Relaxed point defects in AsIO5 (Cc)

Each is one defect in a periodic cell, named by the atoms that it adds and removes. Nearby atoms may have rearranged, and its site needn't be the most stable one. Unless it was free, the lattice is the bulk crystal's, which may come from another functional.

N in place of one O atom (As10I10NO49, charge -1), loosely relaxed in r2SCAN:
70
Lattice="-3.4945 7.2959 7.3429 7.4633 3.648 -7.3335 -4.443 7.2959 -7.3616" pbc="T T T"
As 1.147 9.928 -11.334
O 1.536 11.391 -10.712
O 0.211 8.923 -10.263
O 1.352 14.56 -9.359
N 1.352 13.422 -9.325
I -1.472 9.17 -9.188
O 2.87 7.406 -8.571
O -0.975 11.091 -8.595
O 0.866 12.952 -7.522
As 3.524 8.199 -7.194
As -0.439 11.97 -7.222
O 3.511 4.788 -7.016
O 0.058 15.803 -7.017
O -0.224 8.471 -6.893
O 6.169 5.505 -6.812
O -1.744 13 -6.781
O 2.372 9.331 -6.668
O -1.413 5.776 -6.434
O -3.679 7.473 -6.19
O 4.038 7.253 -5.893
O -0.019 11.024 -5.856
I 4.449 5.117 -5.575
I -3.181 5.57 -5.595
I 0.63 9.104 -5.502
I -3.329 12.815 -5.518
O 4.561 3.133 -5.338
O -2.771 10.857 -5.232
O 1.098 7.128 -5.016
O 1.369 14.589 -5.001
O -1.162 16.177 -4.573
O 2.812 5.063 -4.37
O -1.041 8.865 -4.322
O -4.938 12.534 -4.119
As -2.257 9.968 -3.867
As 1.712 6.204 -3.725
As 1.782 13.645 -3.65
O -3.609 9.016 -3.483
O 2.138 2.571 -3.196
O 4.415 9.042 -3.239
O 0.566 12.595 -3.214
O -2.1 13.58 -3.157
O 0.493 5.198 -3.115
O 1.819 9.734 -3.137
O -2.095 6.175 -3.019
O 2.499 7.058 -2.485
O -1.755 10.876 -2.53
O -5.606 14.474 -2.28
O -1.724 3.558 -2.24
I 2.862 9.104 -1.884
I -1.122 5.426 -1.77
I -1.233 12.835 -1.833
I -3.774 8.62 -1.419
O 3.408 10.99 -1.407
O -0.433 7.371 -1.271
O 1.11 2.133 -0.742
O -2.738 12.952 -0.581
O 1.3 9.33 -0.533
O -2.669 5.554 -0.403
As 0.017 1.015 -0.112
As -4.064 11.845 -0.097
As 0.054 8.331 0.044
O -1.242 9.341 0.467
O 0.086 4.923 0.562
O -3.871 8.469 0.792
O -3.188 11.099 1.321
O 0.65 7.512 1.417
I -2.754 9.322 1.927
O -2.116 7.291 2.351
O -4.271 9.113 3.282
As -1.699 6.357 3.684

N in place of one O atom (As10I10NO49, charge +1), loosely relaxed in r2SCAN:
70
Lattice="-3.4945 7.2959 7.3429 7.4633 3.648 -7.3335 -4.443 7.2959 -7.3616" pbc="T T T"
O 2.7 9.284 -11.479
As 1.279 10.075 -11.163
O 1.54 11.67 -10.429
O 0.386 9.132 -10.081
N 1.029 14.067 -9.411
I -1.565 9.127 -9.216
I 2.744 12.095 -8.958
O 2.925 7.36 -8.745
O -1.146 11.002 -8.571
O 0.895 12.647 -7.797
As 3.457 8.266 -7.378
As -0.518 11.858 -7.227
O 3.678 4.772 -7.038
O 2.197 9.278 -6.878
O -0.081 15.848 -6.878
O 6.3 5.672 -6.746
O -0.446 8.419 -6.714
O -1.663 12.986 -6.726
O -3.566 7.544 -6.258
O 4.005 7.347 -6.047
O -0.02 10.978 -5.856
I 4.53 5.369 -5.64
I -3.037 5.611 -5.638
I 0.57 9.048 -5.442
I -3.428 12.64 -5.447
O 4.899 3.366 -5.192
O 1.436 14.633 -5.101
O 1.008 7.088 -4.9
O -3.067 10.561 -4.872
O 2.913 5.164 -4.407
O -5.097 12.505 -4.247
O -0.915 8.945 -4.041
As 1.822 13.607 -3.787
As 1.784 6.207 -3.666
As -2.289 9.812 -3.56
O 4.245 9.111 -3.42
O 2.23 2.514 -3.324
O 0.539 12.645 -3.338
O -1.836 6.09 -3.186
O -2.129 13.456 -3.215
O -3.257 8.478 -2.975
O 1.603 9.717 -2.958
O 0.708 5.108 -2.938
O 2.579 7.098 -2.451
O -5.732 14.468 -2.454
O -1.553 3.454 -2.383
O -2.047 10.79 -2.212
I -1.18 12.825 -1.886
I -1.029 5.328 -1.84
I 2.804 9.136 -1.836
O -6.217 11.426 -1.64
O 3.24 11.066 -1.343
O -0.396 7.285 -1.245
O 1.086 2.135 -0.908
O -2.79 5.631 -0.644
O -2.611 13.046 -0.561
O 1.489 9.072 -0.301
As -3.872 11.847 -0.179
As 0.022 1.051 -0.123
As 0.107 8.168 0.105
O -3.656 8.634 0.384
O 0.163 4.685 0.542
O -1.053 9.337 0.516
O -4.919 13.035 0.643
O -3.085 11.168 1.286
O 0.568 7.297 1.52
I -2.715 9.309 1.76
O -2.218 7.262 2.111
O -4.367 8.971 2.976
As -1.858 6.387 3.508

N in place of one O atom (As10I10NO49, atomic moments summing to 0.7 μB), loosely relaxed in r2SCAN:
70
Lattice="-3.4945 7.2959 7.3429 7.4633 3.648 -7.3335 -4.443 7.2959 -7.3616" pbc="T T T"
O 2.682 9.255 -11.454
As 1.27 10.058 -11.149
O 1.505 11.658 -10.439
O 0.362 9.105 -10.084
N 0.852 14.14 -9.694
I -1.559 9.117 -9.194
I 2.742 12.076 -8.968
O 2.937 7.323 -8.712
O -1.118 10.954 -8.524
O 0.943 12.59 -7.788
As 3.455 8.254 -7.352
As -0.45 11.832 -7.203
O 3.672 4.793 -7.002
O 2.196 9.264 -6.872
O -0.086 15.841 -6.848
O 6.291 5.674 -6.743
O -0.449 8.422 -6.713
O -1.616 12.942 -6.694
O -3.582 7.547 -6.238
O 4.002 7.339 -6.017
O -0.014 10.947 -5.803
I 4.541 5.361 -5.596
I -3.036 5.603 -5.622
I 0.553 9.037 -5.42
I -3.402 12.626 -5.448
O 4.89 3.349 -5.187
O 1.466 14.642 -5.063
O 0.983 7.042 -4.928
O -3.03 10.556 -4.923
O 2.928 5.17 -4.36
O -5.11 12.496 -4.289
O -0.915 8.932 -4.043
As 1.845 13.602 -3.756
As 1.753 6.201 -3.669
O 4.135 9.259 -3.572
As -2.328 9.773 -3.582
O 2.227 2.535 -3.284
O 0.555 12.653 -3.311
O -1.84 6.087 -3.153
O -2.134 13.462 -3.197
O -3.295 8.421 -3.101
O 0.702 5.086 -2.931
O 1.578 9.764 -2.94
O 2.469 7.143 -2.452
O -5.746 14.458 -2.48
O -1.55 3.455 -2.338
O -2.094 10.751 -2.234
I 2.826 9.147 -1.888
O -6.343 11.509 -1.877
I -1.207 12.806 -1.861
I -1.028 5.323 -1.813
O 3.25 11.075 -1.337
O -0.431 7.302 -1.201
O 1.093 2.138 -0.88
O -2.769 5.592 -0.612
O -2.624 13.042 -0.557
O 1.539 9.059 -0.318
As -3.897 11.811 -0.163
As 0.022 1.052 -0.111
As 0.149 8.183 0.119
O -3.606 8.699 0.408
O 0.197 4.697 0.522
O -0.971 9.384 0.559
O -4.916 13.033 0.674
O -3.043 11.214 1.329
O 0.656 7.299 1.512
I -2.674 9.36 1.765
O -2.1 7.306 2.067
O -4.326 8.991 3.023
As -1.855 6.4 3.464

N in place of one O atom (As10I10NO49, charge +3), loosely relaxed in r2SCAN:
70
Lattice="-3.4945 7.2959 7.3429 7.4633 3.648 -7.3335 -4.443 7.2959 -7.3616" pbc="T T T"
O 2.362 8.912 -11.767
As 1.211 9.971 -11.091
O -0.067 8.963 -10.595
O 1.496 13.363 -10.461
O 1.832 10.748 -9.711
I -1.661 9.302 -9.215
I 2.35 12.701 -9.089
O 2.775 7.402 -8.791
O -1.348 11.355 -8.617
O 0.858 12.81 -7.691
As 3.406 8.299 -7.44
As -0.627 12.097 -7.265
O 6.117 5.648 -6.973
O -0.271 15.801 -7.008
O 3.541 4.795 -6.875
O 2.222 9.378 -6.887
O -0.39 8.463 -6.802
O -1.574 13.462 -6.765
O 4.022 7.423 -6.133
O -3.949 7.459 -6.105
O -0.516 11.107 -5.888
I 4.524 5.466 -5.589
I 0.564 16.498 -5.644
I 0.608 9.124 -5.537
O -3.606 10.312 -5.508
I -3.028 13.585 -5.351
O 5.103 3.61 -5.059
O 1.303 7.292 -5.115
O 1.018 14.494 -5.046
N -2.871 10.925 -4.917
O -4.762 12.999 -4.369
O 2.922 5.247 -4.275
O -0.93 8.757 -4.165
As 1.7 6.295 -3.763
As 1.703 13.59 -3.808
O 0.347 5.324 -3.402
O -2.211 6.189 -3.291
O 1.993 9.71 -3.261
O -2.019 13.104 -3.287
O 1.81 2.669 -3.142
O 4.714 8.919 -3.135
O 0.645 12.573 -2.992
O -3.27 8.957 -2.943
As -1.629 9.151 -2.68
O -1.527 3.565 -2.488
O 2.16 7.117 -2.353
O -5.621 14.651 -2.294
I -1.229 5.396 -2.09
I 2.967 9.055 -1.966
O -1.189 10.556 -1.895
I -1.107 12.759 -1.801
O -0.933 7.941 -1.526
O 3.427 10.996 -1.477
O -4.607 11.01 -1.3
O -2.758 5.552 -0.739
O -2.789 12.999 -0.707
O 1.138 2.083 -0.579
O 1.412 9.23 -0.512
As -0.086 0.982 -0.132
As 0.016 8.408 -0.1
As -4.009 11.988 -0.039
O 0.267 6.757 0.448
O -3.442 8.582 0.356
O -5.178 13.084 0.509
O -0.797 9.276 1.064
O -3.368 11.186 1.315
I -2.813 9.246 1.849
O -2.44 7.331 2.416
O -4.551 8.926 2.909
As -1.683 6.486 3.683

N in place of one O atom (As10I10NO49, charge +2, atomic moments summing to 0.7 μB), loosely relaxed in r2SCAN:
70
Lattice="-3.4945 7.2959 7.3429 7.4633 3.648 -7.3335 -4.443 7.2959 -7.3616" pbc="T T T"
O 2.466 9.01 -11.57
As 1.179 9.991 -11.051
O 1.721 13.384 -10.653
O -0.095 8.954 -10.633
O 1.595 10.83 -9.629
I -1.667 9.247 -9.211
I 2.34 12.742 -9.15
O 2.779 7.408 -8.74
O -1.418 11.273 -8.524
O 0.609 13.149 -8.164
As 3.479 8.299 -7.442
As -0.516 12.131 -7.373
O 6.105 5.619 -7
O 2.325 9.42 -6.874
O -0.441 15.823 -6.885
O 3.517 4.826 -6.8
O -0.31 8.558 -6.828
O -1.449 13.368 -6.638
O -3.946 7.456 -6.05
O 4.106 7.457 -6.118
O 0.226 11.225 -6.131
I 4.565 5.482 -5.562
I 0.715 9.233 -5.592
I 0.531 16.492 -5.604
I -3.164 13.367 -5.549
O 5.131 3.604 -5.059
O 1.323 7.295 -5.11
O -3.736 10.179 -5.146
O 1.002 14.469 -5.042
N -2.944 10.713 -4.511
O 3.03 5.319 -4.169
O -0.98 8.993 -4.241
As 1.735 6.331 -3.762
As 1.679 13.57 -3.796
O 0.43 5.282 -3.405
O -2.118 6.146 -3.374
O 1.998 9.751 -3.224
O -2.063 13.15 -3.216
O 1.777 2.624 -3.115
O 4.656 8.9 -3.104
O 0.636 12.558 -2.97
O -3.267 8.614 -2.783
As -1.695 9.193 -2.736
O -1.509 3.552 -2.497
O 2.114 7.152 -2.323
O -5.593 14.603 -2.334
I -1.165 5.385 -2.134
I 2.946 9.069 -1.924
O -1.408 10.577 -1.825
I -1.16 12.745 -1.768
O -0.847 8 -1.672
O -4.495 11.025 -1.398
O 3.5 10.983 -1.442
O -2.714 5.559 -0.786
O -2.789 13.019 -0.601
O 1.178 2.049 -0.536
O 1.376 9.341 -0.522
As 0.002 8.439 -0.191
As -0.059 0.976 -0.088
As -4.045 11.981 -0.056
O 0.287 6.763 0.208
O -3.53 8.554 0.374
O -5.304 13.027 0.381
O -0.852 9.207 1.014
O -3.504 11.164 1.327
I -2.859 9.216 1.847
O -2.537 7.324 2.447
O -0.479 5.609 2.89
O -4.556 8.916 2.936
As -1.729 6.441 3.668

Sn in place of one As atom (As9I10O50Sn, charge -1), loosely relaxed in r2SCAN:
70
Lattice="-3.4945 7.2959 7.3429 7.4633 3.648 -7.3335 -4.443 7.2959 -7.3616" pbc="T T T"
O 2.746 9.027 -11.434
As 1.341 9.974 -11.112
O 0.035 9.013 -10.807
O 1.525 13.519 -10.572
O 1.722 10.892 -9.709
I 2.318 12.803 -9.191
I -1.712 9.101 -9.146
O 2.92 7.42 -8.704
O -1.298 11.086 -8.585
O 0.6 13.04 -8.063
O -3.062 9.041 -7.885
As 3.5 8.305 -7.374
As -0.536 11.982 -7.356
O 3.795 4.775 -6.941
O -0.34 8.467 -6.862
O 2.289 9.336 -6.801
O -0.289 16.643 -6.754
O -1.649 13.087 -6.687
O 6.262 5.745 -6.627
O 0.169 11.11 -6.083
O 4.069 7.419 -6.028
I 4.672 5.513 -5.611
I 0.619 9.081 -5.536
I -3.35 12.785 -5.53
O -3.336 7.589 -5.417
I -3.131 5.73 -5.3
O 5.617 3.622 -5.184
O 1.072 7.162 -5.057
O 1.098 14.352 -5.123
O -2.805 10.811 -4.969
O 2.776 5.099 -4.442
O -5.03 12.543 -4.331
O -0.973 8.9 -4.192
As 1.681 6.164 -3.77
As 1.688 13.534 -3.789
As -2.212 9.918 -3.648
O 0.349 5.193 -3.282
O 1.806 9.576 -3.26
O 4.453 8.878 -3.185
O -2.029 13.422 -3.176
O 1.752 2.454 -3.085
O -2.111 6.218 -3.095
O 0.55 12.454 -3.133
O -3.379 8.91 -2.953
O -1.735 3.531 -2.456
O 2.287 6.972 -2.426
O -5.623 14.4 -2.356
O -1.602 10.818 -2.322
I -1.117 5.4 -1.9
I 2.805 9.065 -1.913
I -1.087 12.737 -1.87
O 3.211 10.876 -1.489
O -0.54 7.331 -1.348
O -4.611 11.115 -1.304
O -2.703 5.664 -0.552
O 1.216 9.301 -0.572
O -2.694 12.962 -0.566
As -0.015 8.27 -0.032
As -3.97 12.001 0.005
Sn -0.031 0.555 0.251
O 0.253 4.769 0.478
O -3.831 8.479 0.501
O -1.233 9.306 0.51
O -5.122 13.12 0.54
O 0.572 7.403 1.323
O -3.429 11.101 1.346
I -2.897 9.138 1.825
O -2.345 7.213 2.327
O -4.469 8.87 3.109
As -1.783 6.281 3.646

Sn in place of one As atom (As9I10O50Sn, charge +1), loosely relaxed in r2SCAN:
70
Lattice="-3.4945 7.2959 7.3429 7.4633 3.648 -7.3335 -4.443 7.2959 -7.3616" pbc="T T T"
O 1.493 10.97 -12.629
O 2.96 9.003 -11.367
As 1.503 10.033 -11.186
O 0.18 9.104 -10.963
O 1.495 13.59 -10.53
O 1.888 10.922 -9.753
I 2.265 12.822 -9.169
I -1.698 8.966 -9.145
O 2.759 7.558 -8.72
O -1.315 10.939 -8.577
O 0.55 12.92 -8.081
O -2.92 8.783 -7.777
As 3.496 8.442 -7.476
As -0.601 11.882 -7.362
O 3.855 4.856 -7.051
Sn -4.417 7.747 -6.917
O -0.253 8.498 -6.833
O 2.393 9.447 -6.712
O -1.721 13 -6.728
O 0.018 16.553 -6.656
O 4.281 7.527 -6.232
O -1.34 5.855 -6.12
O 0.117 11.112 -6.03
I 4.745 5.652 -5.766
I -3.449 12.681 -5.61
I 0.646 9.148 -5.484
O -3.176 7.541 -5.214
I -2.969 5.723 -5.124
O 1.13 7.232 -4.997
O -2.877 10.757 -5.037
O 1.343 14.779 -5.026
O 2.867 5.202 -4.435
O -0.943 9.007 -4.132
As 1.748 6.212 -3.749
As -2.248 9.973 -3.652
As 1.644 13.604 -3.712
O -2.06 6.151 -3.41
O 0.229 12.771 -3.404
O 0.364 5.22 -3.287
O 1.877 9.628 -3.181
O 4.452 8.78 -3.088
O -2.376 13.576 -3.071
O 1.69 2.317 -3.026
O -3.379 8.969 -2.902
O -1.823 3.56 -2.371
O -1.723 10.987 -2.366
O -5.527 14.282 -2.441
O 2.206 6.965 -2.32
I -1.06 5.426 -1.949
I -1.305 12.895 -1.876
I 2.828 9.034 -1.834
O -0.655 7.341 -1.552
O 3.249 10.81 -1.296
O -4.863 11.256 -0.964
O -2.777 5.81 -0.837
O 1.12 9.239 -0.579
O -2.762 13.027 -0.398
As -0.118 8.206 -0.126
As -3.932 11.972 0.227
O 0.2 4.669 0.358
O -1.381 9.211 0.393
O -3.925 8.443 0.517
O -1.081 2.125 0.632
O 0.342 7.274 1.212
O -3.233 11.015 1.435
I -2.89 9.01 1.802
O -2.5 7.065 2.337
O -0.704 5.1 2.899
O -4.648 8.919 3.051
As -1.816 6.162 3.63

Sn in place of one As atom (As9I10O50Sn, atomic moments summing to 0.9 μB), loosely relaxed in r2SCAN:
70
Lattice="-3.4945 7.2959 7.3429 7.4633 3.648 -7.3335 -4.443 7.2959 -7.3616" pbc="T T T"
O 1.361 10.97 -12.616
O 2.793 8.969 -11.447
As 1.41 10.011 -11.177
O 0.037 9.144 -10.931
O 1.536 13.547 -10.546
O 1.829 10.89 -9.756
I 2.301 12.796 -9.169
I -1.704 9.034 -9.129
O 2.82 7.521 -8.696
O -1.325 11.012 -8.555
O 0.567 12.978 -8.081
O -2.975 8.874 -7.81
As 3.5 8.393 -7.41
As -0.571 11.94 -7.347
O 3.808 4.83 -6.985
Sn -4.475 7.806 -6.991
O -0.275 8.493 -6.846
O 6.306 5.789 -6.676
O 2.351 9.423 -6.734
O -1.677 13.053 -6.683
O -0.125 16.59 -6.731
O -1.46 5.851 -6.479
O 4.164 7.485 -6.107
O 0.151 11.119 -6.049
I 4.7 5.6 -5.686
I -3.407 12.716 -5.558
I 0.647 9.126 -5.503
O -3.267 7.543 -5.309
I -3.054 5.696 -5.229
O 1.228 14.505 -5.168
O 1.127 7.208 -5.034
O -2.85 10.765 -4.992
O 2.831 5.16 -4.425
O -0.95 8.952 -4.152
As 1.71 6.194 -3.756
As 1.672 13.578 -3.782
As -2.22 9.943 -3.637
O 0.344 5.222 -3.301
O 0.386 12.599 -3.303
O -2.098 6.264 -3.182
O 1.82 9.597 -3.187
O 4.452 8.838 -3.119
O -2.196 13.527 -3.134
O 1.697 2.381 -3.023
O -3.353 8.943 -2.882
O -1.844 3.6 -2.456
O 2.251 6.969 -2.367
O -5.526 14.336 -2.425
O -1.656 10.926 -2.344
I -1.095 5.446 -1.923
I 2.817 9.046 -1.854
I -1.186 12.835 -1.888
O -0.557 7.339 -1.414
O 3.219 10.843 -1.378
O -4.729 11.161 -1.133
O -2.723 5.753 -0.655
O 1.202 9.255 -0.505
O -2.718 12.982 -0.507
As -0.051 8.235 -0.034
As -3.928 11.97 0.117
O 0.239 4.715 0.415
O -3.886 8.484 0.534
O -1.304 9.257 0.461
O 0.438 7.329 1.322
O -3.286 11.066 1.4
I -2.879 9.077 1.832
O -2.443 7.133 2.337
O -0.669 5.149 2.945
O -4.522 8.902 3.129
As -1.798 6.218 3.635

Be in place of one As atom (As9BeI10O50, charge -1), loosely relaxed in r2SCAN:
70
Lattice="-3.4945 7.2959 7.3429 7.4633 3.648 -7.3335 -4.443 7.2959 -7.3616" pbc="T T T"
O 2.413 8.939 -11.908
As 1.153 9.924 -11.21
O -0.008 8.896 -10.672
O 1.537 13.435 -10.543
O 1.884 10.763 -9.889
I 2.377 12.642 -9.242
I -1.831 9.082 -9.034
O 2.827 7.432 -8.691
O -1.32 11.07 -8.471
O 0.676 12.927 -7.979
O -3.213 9.068 -7.863
O -0.634 15.735 -7.577
As 3.552 8.4 -7.464
As -0.516 11.948 -7.275
O 6.271 5.453 -6.897
O 3.588 5.028 -6.8
O -0.193 8.368 -6.785
O 2.361 9.368 -6.742
O -1.615 13.043 -6.533
O 4.48 7.626 -6.293
O -3.919 7.182 -6.184
O 0.163 11.069 -5.984
I 0.287 16.364 -6.019
I 4.881 5.563 -5.732
I 0.694 9.122 -5.48
I -3.374 12.775 -5.51
O 5.118 3.615 -5.158
O 1.122 14.324 -4.977
O -2.815 10.869 -4.925
O 1.315 7.273 -4.792
O -0.983 8.929 -4.265
O 3.265 5.513 -3.884
As -2.185 9.936 -3.629
As 1.736 13.57 -3.648
O -1.861 6.162 -3.466
As 1.955 6.395 -3.466
O 1.875 9.753 -3.189
O -1.988 13.375 -3.172
O -3.371 8.844 -3.085
O 1.737 2.441 -3.049
O 0.734 5.382 -2.85
O 4.409 8.824 -2.885
O 0.656 12.498 -2.872
O -1.59 3.593 -2.378
O -1.568 10.772 -2.288
O -5.599 14.357 -2.265
I -1.144 5.553 -1.996
O 2.368 7.368 -2.01
I 2.82 9.266 -1.787
I -1.102 12.771 -1.787
O -0.585 7.566 -1.443
O -4.486 10.91 -1.303
O 3.459 10.881 -1.333
O -2.95 5.875 -0.986
O 1.316 9.417 -0.543
O -2.804 12.94 -0.539
Be -0.009 0.88 -0.068
As -0.008 8.362 -0.06
As -4.015 11.892 0.003
O -5.316 12.939 0.374
O 0.234 4.757 0.501
O -3.798 8.456 0.586
O -1.146 9.409 0.579
O 0.632 7.42 1.206
O -3.487 11.098 1.426
I -2.918 9.137 1.934
O -2.479 7.164 2.501
O -0.714 5.183 3.096
O -4.421 8.881 3.224
As -1.826 6.245 3.782

Be in place of one As atom (As9BeI10O50, charge +1), loosely relaxed in r2SCAN:
70
Lattice="-3.4945 7.2959 7.3429 7.4633 3.648 -7.3335 -4.443 7.2959 -7.3616" pbc="T T T"
O 2.076 8.918 -11.73
As 1.179 9.982 -10.795
O 1.598 13.334 -10.491
O 0.025 8.836 -10.089
O 2.048 10.699 -9.553
I -1.581 9.245 -9.114
O 2.923 7.381 -8.699
O -0.776 11.025 -8.723
O 0.766 13.062 -7.899
As 3.569 8.264 -7.4
O -3.162 9.43 -7.341
As -0.455 12.035 -7.333
Be 6.7 4.208 -7.176
O -0.286 8.593 -7.054
O -1.862 12.912 -7.039
O -0.507 15.63 -6.899
O 5.193 4.836 -6.716
O 2.419 9.28 -6.705
O 4.273 7.313 -6.159
O -4.331 7.272 -6.029
O 0.046 11.152 -5.974
I 0.592 9.103 -5.609
I 0.301 16.539 -5.637
I -3.421 12.855 -5.515
O 2.717 5.14 -5.443
O 0.879 7.136 -5.265
I 4.561 5.568 -5.186
O -2.954 10.851 -4.916
O 0.968 14.369 -4.909
O -1.07 8.891 -4.433
O 4.586 3.698 -4.346
As 1.737 6.1 -4.181
O -4.867 12.784 -4.058
As -2.206 9.937 -3.7
As 1.671 13.588 -3.635
O 0.643 5.133 -3.378
O 3.037 6.709 -3.356
O -2.017 6.172 -3.267
O 1.792 9.516 -3.222
O -1.929 13.365 -3.19
O 1.889 2.621 -3.042
O -3.302 8.876 -2.957
O 4.583 9.045 -2.912
O 0.65 12.451 -2.845
O -1.471 10.769 -2.392
O -1.697 3.576 -2.31
O -5.604 14.646 -2.163
I -1.124 5.458 -1.954
I 2.784 9.122 -1.822
I -1.086 12.689 -1.819
I -4.98 9.138 -1.747
O -0.517 7.412 -1.344
O 3.21 10.802 -1.262
O -4.57 11.043 -1.333
O -2.663 5.664 -0.642
O -2.857 12.992 -0.626
O 1.197 9.366 -0.489
O 0.059 2.042 -0.339
As -0.066 8.338 0.003
As -4.112 12.052 0.005
O -5.387 13.068 0.449
O -3.86 8.471 0.64
O -1.266 9.385 0.566
O -0.036 4.835 0.659
O 0.527 7.453 1.364
O -3.55 11.163 1.352
I -2.942 9.241 1.912
O -2.288 7.35 2.493
O -4.454 8.961 3.246
As -1.722 6.461 3.822

Be in place of one As atom (As9BeI10O50, charge +3), loosely relaxed in r2SCAN:
70
Lattice="-3.4945 7.2959 7.3429 7.4633 3.648 -7.3335 -4.443 7.2959 -7.3616" pbc="T T T"
O 2.567 8.978 -11.654
As 1.344 10.02 -10.996
O 1.55 13.439 -10.566
O 0.224 8.836 -10.474
O 1.998 10.805 -9.646
I -1.523 9.065 -9.27
O -0.835 10.883 -8.83
O 2.802 7.478 -8.715
O 0.592 13.015 -8.015
O -2.805 9.161 -7.917
As -0.572 11.925 -7.475
As 3.439 8.355 -7.412
O -1.982 12.764 -7.099
O -0.249 15.881 -6.967
O -0.259 8.46 -6.873
O 3.699 4.854 -6.799
Be -3.487 8.397 -6.845
O 2.319 9.451 -6.776
O 4.171 7.498 -6.11
O -0.023 11.115 -6.065
O -3.636 7.352 -5.758
I 0.616 9.25 -5.573
I -3.536 12.548 -5.635
I 4.574 5.586 -5.482
O 1.177 14.533 -5.064
O 1.361 7.314 -5.005
O -3.013 10.575 -5.04
O 5.128 3.664 -4.891
O -0.973 8.915 -4.27
O -5.046 12.472 -4.234
O 3.212 5.485 -4.113
As 1.804 6.419 -3.663
As -2.249 9.87 -3.674
As 1.675 13.598 -3.701
O -2.027 6.135 -3.376
O 1.97 2.409 -3.227
O 0.415 12.586 -3.209
O -2.19 13.481 -3.224
O 0.716 5.318 -3.072
O 4.429 8.887 -3.059
O 1.817 9.911 -3.086
O -3.342 8.818 -2.913
O -1.767 3.552 -2.355
O -1.674 10.879 -2.42
O -5.603 14.394 -2.298
O 2.419 7.29 -2.25
I -1.228 5.491 -1.938
I -1.236 12.81 -1.932
I -5.091 9.145 -1.829
I 2.763 9.132 -1.84
O -0.677 7.425 -1.447
O -4.713 11.134 -1.229
O 2.864 11.736 -0.923
O -2.804 5.742 -0.731
O 1.284 9.103 -0.483
O -2.816 13.026 -0.547
As -0.095 8.186 -0.031
O -0.698 1.374 0.122
As -3.978 11.962 0.059
O -0.111 4.508 0.511
O -3.82 8.454 0.518
O -1.2 9.312 0.566
O -5.112 13.072 0.794
O 0.376 7.168 1.254
O -3.339 11.085 1.368
I -2.884 9.117 1.834
I -6.829 12.812 1.765
O -2.402 7.16 2.395
O -4.539 8.932 3.121
As -1.786 6.254 3.691

Be in place of one As atom (As9BeI10O50, atomic moments summing to 0.9 μB), loosely relaxed in r2SCAN:
70
Lattice="-3.4945 7.2959 7.3429 7.4633 3.648 -7.3335 -4.443 7.2959 -7.3616" pbc="T T T"
O 2.655 8.958 -11.465
As 1.324 9.894 -10.892
O 0.229 8.778 -10.377
O 1.32 13.435 -10.421
O 1.922 10.833 -9.583
I -1.737 9.116 -9.207
I 2.335 12.787 -9.152
O -1.086 11.134 -8.718
O 2.948 7.354 -8.634
O 0.814 12.953 -7.807
As -0.498 11.951 -7.36
As 3.496 8.25 -7.282
O 3.93 4.762 -6.861
O -0.332 8.414 -6.892
O 2.286 9.308 -6.766
O -1.635 13.061 -6.755
O -0.25 16.023 -6.748
O 6.622 5.224 -6.588
O -4.406 7.871 -6.346
O 0.056 11.035 -6.032
O 4.057 7.362 -5.938
I 0.568 9.082 -5.554
I -3.315 12.823 -5.548
I -3.257 5.536 -5.37
I 4.497 5.406 -5.338
O -2.772 10.9 -5.054
O 1.084 7.128 -5.033
O 1.233 14.681 -4.914
O 5.141 3.541 -4.828
O 2.812 5.131 -4.407
O -1.102 8.862 -4.304
O -4.947 12.539 -4.286
As 1.675 6.26 -3.685
As -2.271 9.948 -3.727
As 1.766 13.604 -3.618
O 2.09 2.468 -3.363
O 1.846 9.664 -3.293
O 0.446 5.195 -3.179
O 4.484 8.903 -3.203
O -3.556 8.956 -3.249
O 0.47 12.615 -3.202
O -2.117 6.092 -3.09
O -2.096 13.428 -3.123
O 2.381 7.046 -2.407
O -1.67 10.784 -2.365
O -5.618 14.424 -2.366
O -1.613 3.468 -2.258
I 2.877 9.283 -1.921
I -1.106 5.463 -1.8
I -1.144 12.743 -1.834
O 3.322 11.037 -1.594
O -0.611 7.413 -1.341
O -4.636 11.15 -1.281
O 1.148 2.002 -0.906
Be 0.041 1.011 -0.606
O 1.18 9.428 -0.647
O -2.69 5.595 -0.475
O -2.708 12.988 -0.523
As 0.031 8.354 -0.051
As -3.954 11.972 0.039
O 0.221 4.84 0.482
O -3.745 8.435 0.453
O -1.194 9.384 0.534
O -5.074 13.015 0.779
O 0.643 7.482 1.276
O -3.303 11.052 1.313
I -2.814 9.112 1.767
O -2.268 7.179 2.282
O -4.565 8.955 2.995
As -1.731 6.28 3.632
